Relaxed structures from a DFT study of an O vacancy holding one H in amorphous Ga-Zn oxide (Ga:Zn = 1:1)

They can include metastable forms and reference structures, such as a clean host or a free molecule. Learned potentials proposed many of the starting structures, and made any amorphous part.

A periodic cell (Ga36HO89Zn36, charge +1), relaxed in HSE06:
162
Lattice="12.7133 0 0 0 12.7133 0 0 0 12.7133" pbc="T T T"
O 10.058 8.398 0.019
Zn 3.633 8.934 0.064
Zn 2.553 12.325 0.091
O 2.981 1.62 0.292
O 9.635 3.547 0.387
Ga 4.444 6.002 0.416
Ga 6.892 9.228 0.395
O 7.979 10.712 0.402
O 5.208 9.887 0.467
Zn 4.996 1.802 0.831
O 0.433 6.505 0.839
O 12.576 9.111 0.762
O 5.757 12.625 0.837
Ga 1.425 2.415 0.945
O 2.951 5.016 0.855
O 7.02 2.503 1.029
Ga 7.635 12.425 1.036
Zn 12.356 12.314 1.178
O 10.734 11.291 1.393
Ga 6.397 4.149 1.47
O 0.178 1.31 1.641
Ga 4.84 11.202 1.72
Zn 9.592 4.814 1.834
O 3.041 8.2 1.753
O 3.038 11.451 1.777
Zn 1.217 7.901 1.91
Zn 9.325 8.233 1.869
O 7.402 8.38 1.985
O 5.179 6.355 2.13
O 4.817 3.385 2.172
O 10.281 6.581 2.232
Ga 11.802 9.819 2.34
O 1.789 3.159 2.595
O 7.623 4.874 2.648
Ga 3.143 4.353 2.741
O 8.16 12.64 2.74
O 0.183 11.178 2.8
Zn 6.982 6.699 2.888
Ga 3.929 7.363 3.093
Zn 9.743 11.601 3.129
O 10.131 9.487 3.166
O 5.753 10.876 3.207
Ga 1.914 11.3 3.289
O 12.631 8.279 3.36
Zn 0.833 1.585 3.52
O 9.942 3.858 3.494
O 2.788 5.997 3.597
Ga 11.461 6.831 3.616
Zn 6.644 9.279 3.747
O 4.879 0.818 3.897
Ga 5.16 2.572 3.854
O 12.491 5.335 3.863
Zn 6.543 12.514 3.891
O 1.884 0.15 4.208
Ga 8.262 3.764 4.211
O 4.842 8.409 4.289
O 2.207 9.73 4.269
Ga 11.505 3.919 4.42
H 7.937 10.206 4.422
O 6.849 2.67 4.489
O 3.883 3.695 4.498
O 7.646 7.556 4.573
O 12.203 2.289 4.721
Zn 9.436 8.616 4.822
Zn 1.421 5.64 4.89
O 10.257 12.126 5.016
Zn 0.622 8.921 5.145
Zn 3.487 0.287 5.196
Ga 3.755 9.601 5.205
O 10.781 7.261 5.277
Zn 10.762 1.215 5.514
O 9.177 2.442 5.73
O 8.188 4.904 5.707
Zn 8.525 11.23 5.704
O 4.167 11.257 5.735
O 7.096 12.484 5.849
Zn 7.433 1.653 6.136
Ga 3.146 3.417 6.129
O 1.503 4.156 6.142
Ga 7.459 6.552 6.077
O 1.01 7.13 6.166
O 11.208 4.503 6.283
Zn 11.21 10.964 6.33
O 9.583 9.772 6.391
O 0.139 10.077 6.584
O 3.23 1.641 6.666
Ga 9.492 3.959 6.729
Zn 11.777 6.399 6.683
Zn 5.711 11.511 6.77
O 5.722 6.7 6.904
O 3.632 8.597 6.867
Zn 0.01 3.24 6.963
O 11.451 1.837 7.328
O 4.438 3.91 7.388
Ga 2.255 7.484 7.474
O 6.616 9.814 7.468
O 8.335 6.98 7.596
Ga 5.377 8.422 7.563
Zn 9.391 8.475 7.748
O 6.785 2.025 7.926
Zn 4.916 2.115 8.03
Ga 4.904 5.495 8.08
O 10.811 11.826 8.118
Zn 1.006 10.494 8.212
Zn 2.094 1.466 8.304
O 8.911 3.976 8.431
O 3.121 6.092 8.442
O 4.846 11.433 8.557
Ga 10.828 0.859 8.698
O 11.86 6.331 8.666
O 1.215 3.339 8.804
O 1.366 8.403 8.802
O 1.82 12.184 8.76
Zn 7.915 5.639 8.983
O 10.762 8.922 8.978
Ga 8.042 2.511 9.156
O 3.8 1.291 9.319
Ga 12.32 7.99 9.327
Ga 6.128 10.352 9.28
O 9.069 0.974 9.405
O 5.378 8.648 9.415
Ga 2.367 4.689 9.542
Ga 10.954 10.661 9.502
Ga 3.51 12.153 9.5
O 6.021 5.529 9.557
O 12.71 10.627 10.042
O 11.902 1.051 10.141
Ga 10.911 5.481 10.062
O 9.259 6.251 10.133
Ga 0.16 2.647 10.289
O 11.395 3.728 10.31
O 6.903 11.599 10.408
O 3.683 3.835 10.479
Zn 0.625 12.513 10.532
Zn 5.757 7.233 10.71
Zn 2.248 7.619 10.686
Ga 8.553 12.412 10.677
O 1.602 1.578 10.772
O 7.594 3.15 10.8
O 1.596 5.792 10.816
O 9.829 11.128 10.846
Zn 5.704 3.851 10.982
Ga 3.397 2.055 11.071
O 12.556 8.191 11.115
O 3.752 12.004 11.288
Zn 8.952 7.428 11.506
O 2.3 9.318 11.512
Zn 5.574 12.635 11.504
O 5.207 1.892 11.564
O 7.181 8.062 11.735
O 4.125 7.185 11.786
Ga 0.591 9.87 11.802
O 11.184 5.872 11.874
O 8.386 0.646 12.27
Zn 11.297 3.952 12.325
Ga 8.268 2.531 12.414
O 0.749 11.687 12.351
O 0.558 3.598 12.457
O 5.886 4.962 12.618
Ga 1.374 5.284 12.603
Ga 11.776 7.445 12.649
Zn 9.855 10.398 12.655

A periodic cell (Ga36HO89Zn36, charge +1), relaxed in r2SCAN:
162
Lattice="12.7133 0 0 0 12.7133 0 0 0 12.7133" pbc="T T T"
Zn 3.609 9.007 0.033
Zn 2.583 12.191 0.065
O 2.877 1.532 0.152
Ga 4.39 6.045 0.342
O 9.61 3.574 0.406
Ga 6.863 9.274 0.402
O 7.969 10.739 0.498
O 5.169 9.874 0.635
O 12.507 9.1 0.742
Ga 1.352 2.344 0.849
O 2.928 4.988 0.8
O 0.324 6.437 0.793
Zn 4.945 1.802 0.854
O 5.754 12.651 0.99
O 6.986 2.518 1.077
Zn 12.307 12.297 1.136
Ga 7.658 12.47 1.124
O 10.693 11.3 1.43
Ga 6.312 4.159 1.478
O 0.096 1.295 1.605
O 2.963 8.06 1.62
Zn 9.549 4.819 1.846
Zn 1.124 7.894 1.821
Zn 9.29 8.269 1.843
O 3.077 11.445 1.822
Ga 4.893 11.219 1.89
O 7.365 8.366 1.964
O 5.144 6.315 2.083
O 4.758 3.313 2.192
O 10.248 6.598 2.153
Ga 11.74 9.832 2.335
O 1.711 3.126 2.478
Ga 3.093 4.266 2.708
O 7.571 4.838 2.673
Zn 6.986 6.658 2.761
O 0.163 11.181 2.771
O 8.173 12.642 2.846
Ga 3.825 7.273 3.014
O 10.045 9.513 3.179
O 12.577 8.272 3.322
Ga 1.883 11.321 3.283
Zn 9.779 11.655 3.254
O 5.874 10.794 3.361
Zn 0.807 1.572 3.481
O 9.915 3.851 3.493
O 2.747 5.895 3.574
Ga 11.428 6.794 3.553
Zn 6.465 9.062 3.727
O 12.471 5.304 3.772
Ga 5.117 2.467 3.885
O 4.946 0.689 4.019
Zn 6.667 12.445 4.08
O 1.909 0.177 4.192
O 4.675 8.32 4.242
O 2.155 9.719 4.212
Ga 8.252 3.693 4.251
Ga 11.499 3.904 4.404
O 3.74 3.506 4.477
O 7.607 7.606 4.485
O 6.786 2.661 4.565
O 12.209 2.279 4.696
Zn 9.436 8.592 4.819
Zn 1.363 5.59 4.856
O 10.358 12.194 5.034
Zn 0.59 8.898 5.103
O 10.699 7.185 5.198
Ga 3.699 9.584 5.156
Zn 3.475 0.234 5.281
Zn 10.787 1.251 5.534
O 9.119 2.417 5.716
O 8.249 4.915 5.71
O 4.118 11.195 5.818
Ga 7.38 6.482 5.93
O 7.166 12.322 6.034
O 0.897 7.092 6.105
Zn 7.386 1.565 6.173
Ga 3.054 3.343 6.155
O 1.455 4.171 6.151
O 11.202 4.515 6.249
Zn 11.251 10.933 6.158
O 9.563 9.807 6.251
O 0.114 10.029 6.573
O 3.104 1.578 6.732
Zn 11.664 6.43 6.656
O 5.625 6.643 6.677
Zn 5.812 10.966 6.67
Ga 9.536 3.884 6.759
O 3.29 8.673 6.859
Zn 8.682 11.436 6.854
Zn 12.698 3.359 7.114
Ga 6.178 8.483 7.312
O 11.286 2.024 7.37
O 4.38 3.884 7.361
O 7.938 7.336 7.488
Ga 2.058 7.37 7.486
H 3.557 9.296 7.553
O 6.827 2.158 7.93
Ga 4.855 5.538 7.942
Zn 9.114 8.801 7.88
O 10.636 11.904 8.02
Zn 4.952 2.173 8.091
Zn 0.968 10.393 8.23
Zn 2.201 1.206 8.402
O 8.921 4.125 8.449
O 3.071 6.09 8.393
O 8.178 10.454 8.541
O 11.767 6.314 8.616
O 5.111 11.159 8.555
Ga 10.783 0.93 8.715
O 1.06 3.568 8.839
O 1.256 8.344 8.823
O 2.03 11.912 8.79
Zn 7.796 5.799 8.855
O 10.698 8.97 8.941
Ga 8.057 2.632 9.194
O 5.933 8.643 9.184
O 4.025 1.084 9.321
Ga 12.179 7.972 9.317
Ga 6.578 10.404 9.419
Ga 10.811 10.722 9.447
O 9.057 1.078 9.478
Ga 2.361 4.708 9.528
O 5.947 5.56 9.462
Ga 3.759 11.923 9.481
Ga 10.735 5.437 9.954
O 9.177 6.422 9.953
O 12.608 10.664 9.981
O 11.947 1.052 10.1
Ga 0.136 2.704 10.26
O 11.247 3.688 10.262
O 1.682 1.538 10.385
O 3.692 3.758 10.371
Zn 0.661 12.474 10.466
Zn 5.734 7.326 10.587
Zn 2.138 7.635 10.72
O 6.908 11.722 10.686
O 7.564 3.226 10.84
O 1.62 5.801 10.834
Ga 8.57 12.501 10.76
Zn 5.665 3.893 10.943
O 9.925 11.291 10.933
Ga 3.433 1.972 10.984
O 12.495 8.181 11.1
O 3.823 11.877 11.31
Zn 8.89 7.508 11.415
O 2.232 9.344 11.505
O 5.197 1.912 11.628
Zn 5.557 12.668 11.64
O 4.136 7.261 11.707
O 7.126 8.135 11.723
O 11.033 5.882 11.772
Ga 0.492 9.878 11.758
Zn 11.216 3.976 12.249
O 0.524 3.517 12.273
O 0.736 11.69 12.317
O 8.44 0.705 12.387
Ga 8.227 2.571 12.457
O 5.824 4.955 12.6
Ga 1.336 5.24 12.581
Ga 11.672 7.412 12.61
O 9.991 8.426 12.691
Zn 9.825 10.432 12.666

A periodic cell (Ga36HO89Zn36, charge +1), relaxed in HSE06:
162
Lattice="12.7133 0 0 0 12.7133 0 0 0 12.7133" pbc="T T T"
O 2.863 1.537 0.134
Zn 3.613 8.982 0.052
Zn 2.586 12.196 0.065
O 9.609 3.575 0.401
Ga 4.394 6.036 0.35
Ga 6.864 9.261 0.411
O 7.961 10.731 0.485
O 5.174 9.868 0.629
O 12.506 9.105 0.734
Zn 4.946 1.798 0.847
Ga 1.349 2.349 0.844
O 2.928 4.995 0.809
O 0.326 6.443 0.785
O 5.757 12.645 0.98
O 6.987 2.515 1.065
Zn 12.31 12.298 1.129
Ga 7.658 12.459 1.111
O 10.696 11.299 1.428
Ga 6.316 4.146 1.478
O 0.095 1.3 1.592
O 2.955 8.063 1.645
Zn 1.114 7.896 1.82
Zn 9.294 8.26 1.847
O 3.084 11.447 1.821
Zn 9.544 4.802 1.859
Ga 4.896 11.213 1.875
O 7.367 8.36 1.972
O 5.14 6.318 2.086
O 4.766 3.308 2.194
O 10.23 6.585 2.18
Ga 11.74 9.834 2.327
O 1.726 3.118 2.469
Ga 3.099 4.259 2.709
O 7.562 4.832 2.674
Zn 6.979 6.653 2.77
O 0.173 11.171 2.75
O 8.169 12.63 2.829
Ga 3.821 7.262 3.021
O 10.054 9.509 3.172
O 12.57 8.273 3.32
O 5.868 10.792 3.347
Ga 1.885 11.318 3.274
Zn 9.788 11.672 3.251
Zn 0.798 1.572 3.47
O 9.903 3.843 3.508
O 2.756 5.88 3.581
Ga 11.423 6.799 3.558
Zn 6.45 9.059 3.726
O 12.457 5.307 3.789
Ga 5.124 2.471 3.887
O 4.947 0.702 4.016
Zn 6.66 12.441 4.064
O 1.903 0.173 4.177
O 4.663 8.317 4.244
O 2.154 9.728 4.215
Ga 8.241 3.699 4.254
Ga 11.487 3.906 4.412
O 3.752 3.507 4.478
O 7.599 7.608 4.491
O 6.791 2.659 4.567
O 12.198 2.286 4.675
Zn 9.446 8.593 4.816
Zn 1.361 5.582 4.854
O 10.37 12.202 5.03
Zn 0.595 8.899 5.104
O 10.703 7.187 5.203
Ga 3.694 9.583 5.156
Zn 3.469 0.236 5.263
Zn 10.797 1.258 5.54
O 9.123 2.426 5.739
O 8.231 4.927 5.704
O 4.11 11.195 5.804
Ga 7.372 6.497 5.938
O 7.161 12.327 6.018
O 1.46 4.158 6.143
O 0.908 7.088 6.11
Zn 7.392 1.567 6.18
Ga 3.063 3.348 6.152
O 9.562 9.809 6.246
Zn 11.243 10.943 6.176
O 11.19 4.508 6.259
O 0.114 10.037 6.567
O 3.118 1.585 6.727
Ga 9.508 3.914 6.749
Zn 11.675 6.423 6.654
O 5.629 6.644 6.694
Zn 5.794 10.994 6.672
Zn 8.661 11.422 6.834
O 3.28 8.679 6.859
Zn 12.703 3.362 7.119
Ga 6.178 8.484 7.329
O 11.351 1.976 7.369
O 4.38 3.892 7.359
O 7.94 7.338 7.494
Ga 2.061 7.372 7.49
H 3.574 9.288 7.549
O 6.819 2.132 7.939
Zn 9.112 8.816 7.881
Ga 4.853 5.538 7.951
O 10.648 11.901 8.036
Zn 4.943 2.172 8.08
Zn 0.966 10.398 8.224
Zn 2.211 1.18 8.386
O 8.895 4.114 8.436
O 3.069 6.09 8.393
O 8.161 10.461 8.523
O 11.76 6.332 8.622
O 5.097 11.155 8.559
Ga 10.795 0.925 8.718
O 1.256 8.342 8.822
O 2.033 11.909 8.788
O 1.048 3.602 8.851
Zn 7.801 5.799 8.864
O 10.7 8.978 8.942
Ga 8.053 2.621 9.189
O 5.941 8.656 9.201
O 4.023 1.08 9.32
Ga 12.18 7.985 9.316
Ga 6.572 10.419 9.411
O 9.067 1.079 9.472
Ga 2.361 4.715 9.537
O 5.947 5.57 9.462
Ga 10.819 10.723 9.455
Ga 3.754 11.924 9.486
Ga 10.752 5.451 9.963
O 9.181 6.403 9.97
O 12.612 10.666 9.984
O 11.938 1.065 10.116
Ga 0.134 2.711 10.249
O 11.253 3.703 10.262
O 1.677 1.547 10.359
O 3.69 3.755 10.361
Zn 0.65 12.485 10.47
Zn 5.738 7.333 10.598
Zn 2.138 7.644 10.715
O 6.912 11.738 10.667
O 7.561 3.202 10.837
O 1.64 5.807 10.849
Ga 8.576 12.506 10.754
O 9.917 11.286 10.928
Ga 3.424 1.974 10.973
Zn 5.665 3.884 10.957
O 12.5 8.193 11.094
O 3.823 11.88 11.306
Zn 8.892 7.484 11.437
O 2.237 9.339 11.522
O 5.182 1.912 11.626
Zn 5.557 12.672 11.63
O 4.144 7.253 11.725
O 11.045 5.892 11.774
O 7.131 8.104 11.752
Ga 0.506 9.883 11.758
Zn 11.216 3.981 12.243
O 0.529 3.527 12.278
O 0.741 11.692 12.31
O 8.443 0.7 12.383
Ga 8.234 2.565 12.455
O 5.822 4.946 12.612
Ga 1.34 5.243 12.587
Ga 11.684 7.423 12.6
O 9.999 8.42 12.699
Zn 9.82 10.431 12.666
